Relaxed crystal structures

RuGa2 (I4/mmm), relaxed in r2SCAN:
{"group": "I4/mmm", "cell": {"a": 3.184, "c": 8.268}, "sites": [["Ru", "2a", 0, 0, 0], ["Ga", "4e", 0, 0, 0.3367]]}

Pd2Ga (I4/mmm), relaxed in r2SCAN:
{"group": "I4/mmm", "cell": {"a": 2.963, "c": 9.934}, "sites": [["Ga", "2a", 0, 0, 0], ["Pd", "4e", 0, 0, 0.3491]]}

Pd2In (I4/mmm), relaxed in r2SCAN:
{"group": "I4/mmm", "cell": {"a": 3.312, "c": 9.042}, "sites": [["In", "2a", 0, 0, 0], ["Pd", "4e", 0, 0, 0.3378]]}

Ni2Al (I4/mmm), relaxed in r2SCAN:
{"group": "I4/mmm", "cell": {"a": 2.794, "c": 8.648}, "sites": [["Al", "2a", 0, 0, 0], ["Ni", "4e", 0, 0, 0.3363]]}

Rh2Ge (I4/mmm), relaxed in r2SCAN:
{"group": "I4/mmm", "cell": {"a": 2.904, "c": 9.868}, "sites": [["Ge", "2a", 0, 0, 0], ["Rh", "4e", 0, 0, 0.3518]]}
